Relaxed crystal structures

CuTaF6 (I4/m), relaxed in r2SCAN:
{"group": "I4/m", "cell": {"a": 5.615, "c": 8.192}, "sites": [["Cu", "2a", 0, 0, 0], ["Ta", "2b", 0, 0, 0.5], ["F", "4e", 0, 0, 0.2666], ["F", "8h", 0.2072, 0.3252, 0]]}

CuNiF8 (C2/m), relaxed in r2SCAN:
{"group": "C2/m", "cell": {"a": 9.742, "b": 5.189, "c": 4.525, "beta": 93.98}, "sites": [["Cu", "2a", 0, 0, 0], ["Ni", "2d", 0, 0.5, 0.5], ["F", "4i", 0.1555, 0, 0.2055], ["F", "4i", 0.3493, 0, 0.6838], ["F", "8j", 0.0743, 0.2577, 0.7467]]}

CuHgF8 (P-1), relaxed in r2SCAN:
{"group": "P-1", "cell": {"a": 5.359, "b": 4.9, "c": 5.428, "alpha": 89.95, "beta": 113.25, "gamma": 90.26}, "sites": [["Cu", "1a", 0, 0, 0], ["Hg", "1e", 0.5, 0.5, 0], ["F", "2i", 0.3525, 0.2001, 0.1529], ["F", "2i", 0.1083, 0.844, 0.7677], ["F", "2i", 0.1547, 0.7315, 0.2197], ["F", "2i", 0.695, 0.641, 0.3519]]}

CuHgF7 (C2/c), relaxed in r2SCAN:
{"group": "I2/a", "cell": {"a": 12.603, "b": 6.534, "c": 6.851, "beta": 86.74}, "sites": [["Cu", "4d", 0.25, 0.25, 0.25], ["Hg", "4b", 0, 0.5, 0], ["F", "4e", 0.25, 0.1501, 0], ["F", "8f", 0.3846, 0.4562, 0.1949], ["F", "8f", 0.1628, 0.4448, 0.1962], ["F", "8f", 0.5245, 0.2113, 0.9898]]}

CuHgF7 (P-1), relaxed in r2SCAN:
{"group": "P-1", "cell": {"a": 4.868, "b": 5.177, "c": 10.77, "alpha": 78.69, "beta": 82.12, "gamma": 89.59}, "sites": [["Cu", "1a", 0, 0, 0], ["Cu", "1e", 0.5, 0.5, 0], ["Hg", "2i", 0.1111, 0.1043, 0.322], ["F", "2i", 0.1995, 0.3177, 0.9605], ["F", "2i", 0.6769, 0.1753, 0.0448], ["F", "2i", 0.0619, 0.9297, 0.1779], ["F", "2i", 0.3371, 0.4557, 0.1659], ["F", "2i", 0.1509, 0.2416, 0.4725], ["F", "2i", 0.7969, 0.321, 0.2971], ["F", "2i", 0.4173, 0.8784, 0.3512]]}

CuNiF8 (Imm2), relaxed in r2SCAN:
{"group": "Imm2", "cell": {"a": 6.093, "b": 6.362, "c": 5.63}, "sites": [["Cu", "2a", 0, 0, 0], ["Ni", "2b", 0, 0.5, 0.242], ["F", "4c", 0.2048, 0, 0.2169], ["F", "4c", 0.2047, 0, 0.7399], ["F", "4d", 0, 0.306, 0.4526], ["F", "4d", 0, 0.3056, 0.9981]]}

CuNiF8 (C2/c), relaxed in r2SCAN:
{"group": "C2/c", "cell": {"a": 8.84, "b": 5.684, "c": 8.923, "beta": 91.95}, "sites": [["Cu", "4c", 0.25, 0.25, 0], ["Ni", "4e", 0, 0.0232, 0.25], ["F", "8f", 0.4103, 0.2766, 0.1415], ["F", "8f", 0.3445, 0.4873, 0.8735], ["F", "8f", 0.3442, 0.0198, 0.918], ["F", "8f", 0.4093, 0.7292, 0.1414]]}

CuNiF8 (P2/c), relaxed in r2SCAN:
{"group": "P2/c", "cell": {"a": 4.456, "b": 5.519, "c": 9.008, "beta": 90.23}, "sites": [["Cu", "2a", 0, 0, 0], ["Ni", "2f", 0.5, 0.2407, 0.25], ["F", "4g", 0.2722, 0.0004, 0.161], ["F", "4g", 0.7478, 0.2437, 0.0924], ["F", "4g", 0.8106, 0.7674, 0.0881], ["F", "4g", 0.2839, 0.4586, 0.1673]]}

CuNiF8 (C2/c), relaxed in r2SCAN:
{"group": "C2/c", "cell": {"a": 8.09, "b": 5.838, "c": 9.448, "beta": 91.87}, "sites": [["Cu", "4c", 0.25, 0.25, 0], ["Ni", "4e", 0, 0.024, 0.25], ["F", "8f", 0.3798, 0.2909, 0.1667], ["F", "8f", 0.3684, 0.4832, 0.8998], ["F", "8f", 0.3903, 0.0078, 0.9445], ["F", "8f", 0.3767, 0.7244, 0.1673]]}

CuCoF8 (C2/c), relaxed in r2SCAN:
{"group": "C2/c", "cell": {"a": 9.182, "b": 5.62, "c": 9.168, "beta": 96.06}, "sites": [["Cu", "4c", 0.25, 0.25, 0], ["Co", "4e", 0, 0.0081, 0.25], ["F", "8f", 0.4112, 0.2612, 0.1355], ["F", "8f", 0.3561, 0.5132, 0.8573], ["F", "8f", 0.3347, 0.0276, 0.9114], ["F", "8f", 0.4133, 0.718, 0.1392]]}

CuHgF7 (P21), relaxed in SCAN:
{"group": "P2_1", "cell": {"a": 5.128, "b": 4.968, "c": 9.87, "beta": 97.33}, "sites": [["Cu", "2a", 0.7472, 0, 0.9965], ["Hg", "2a", 0.018, 0.2735, 0.3422], ["F", "2a", 0.0408, 0.1974, 0.9595], ["F", "2a", 0.4551, 0.8112, 0.0402], ["F", "2a", 0.7941, 0.088, 0.1963], ["F", "2a", 0.3099, 0.3954, 0.1797], ["F", "2a", 0.2259, 0.4583, 0.4873], ["F", "2a", 0.242, -0.0321, 0.3702], ["F", "2a", 0.7909, 0.5753, 0.3185]]}

CuNiF7 (P-1), relaxed in r2SCAN:
{"group": "P-1", "cell": {"a": 4.764, "b": 6.615, "c": 7.837, "alpha": 102.44, "beta": 104.01, "gamma": 91.83}, "sites": [["Cu", "1a", 0, 0, 0], ["Cu", "1c", 0, 0.5, 0], ["Ni", "2i", 0.3938, 0.1879, 0.7682], ["F", "2i", 0.0549, 0.7272, 0.8951], ["F", "2i", 0.0885, 0.3437, 0.7749], ["F", "2i", 0.1728, 0.9627, 0.6676], ["F", "2i", 0.2862, 0.9562, 0.2164], ["F", "2i", 0.3492, 0.1463, 0.9825], ["F", "2i", 0.3849, 0.5606, 0.1317], ["F", "2i", 0.4174, 0.2282, 0.5632]]}

CuNiF7 (P-1), relaxed in r2SCAN:
{"group": "P-1", "cell": {"a": 4.77, "b": 6.635, "c": 7.026, "alpha": 94.1, "beta": 100.19, "gamma": 91.76}, "sites": [["Cu", "1a", 0, 0, 0], ["Cu", "1c", 0, 0.5, 0], ["Ni", "2i", 0.4235, 0.2284, 0.7533], ["F", "2i", 0.0685, 0.7456, 0.8882], ["F", "2i", 0.1178, 0.3831, 0.7596], ["F", "2i", 0.2144, 0.0218, 0.647], ["F", "2i", 0.2591, 0.918, 0.232], ["F", "2i", 0.3527, 0.1503, 0.9836], ["F", "2i", 0.3677, 0.5379, 0.142], ["F", "2i", 0.4693, 0.3008, 0.5311]]}

CuNiF8 (C2), relaxed in r2SCAN:
{"group": "C2", "cell": {"a": 12.743, "b": 5.576, "c": 6.265, "beta": 89.34}, "sites": [["Cu", "4c", 0.1294, 0, 0.2493], ["Ni", "4c", 0.1246, 0.2436, 0.7495], ["F", "4c", 0.1331, -0.0029, 0.5487], ["F", "4c", 0.1239, -0.0036, 0.9501], ["F", "4c", 0.0166, 0.2331, 0.261], ["F", "4c", 0.2351, 0.7489, 0.2418], ["F", "4c", 0.2226, 0.2249, 0.2406], ["F", "4c", 0.0394, 0.7674, 0.2565], ["F", "4c", 0.1225, 0.458, 0.5553], ["F", "4c", 0.1143, 0.4569, 0.9437]]}

CuNiF7 (P-1), relaxed in r2SCANh:
{"group": "P-1", "cell": {"a": 4.745, "b": 6.6, "c": 7.186, "alpha": 94.63, "beta": 100.24, "gamma": 91.56}, "sites": [["Cu", "1a", 0, 0, 0], ["Cu", "1c", 0, 0.5, 0], ["Ni", "2i", 0.4239, 0.227, 0.7571], ["F", "2i", 0.0672, 0.7443, 0.8907], ["F", "2i", 0.1179, 0.3816, 0.766], ["F", "2i", 0.2184, 0.0211, 0.6491], ["F", "2i", 0.2565, 0.9198, 0.225], ["F", "2i", 0.3471, 0.1457, 0.9798], ["F", "2i", 0.3673, 0.5391, 0.1362], ["F", "2i", 0.4727, 0.3012, 0.5436]]}

CuNiF7 (Imma), relaxed in r2SCAN:
{"group": "Imma", "cell": {"a": 6.928, "b": 10.091, "c": 6.129}, "sites": [["Cu", "4c", 0.25, 0.25, 0.25], ["Ni", "4a", 0, 0, 0], ["F", "4e", 0, 0.25, 0.3616], ["F", "8h", 0, 0.0283, 0.7194], ["F", "16j", 0.1856, 0.1236, 0.0292]]}

CuNiF7 (C2/c), relaxed in r2SCAN:
{"group": "C2/c", "cell": {"a": 11.968, "b": 6.847, "c": 11.632, "beta": 108.35}, "sites": [["Cu", "4a", 0, 0, 0], ["Cu", "4d", 0.25, 0.75, 0], ["Ni", "4c", 0.25, 0.25, 0], ["Ni", "4e", 0, 0.28, 0.25], ["F", "8f", 0.124, 0.8234, 0.0506], ["F", "8f", 0.0947, 0.1983, 0.9589], ["F", "8f", 0.2785, 0.0088, 0.9543], ["F", "8f", 0.27, 0.169, 0.1472], ["F", "8f", 0.0354, 0.0802, 0.1614], ["F", "8f", 0.8459, 0.2775, 0.1647], ["F", "8f", 0.026, 0.4518, 0.1544]]}
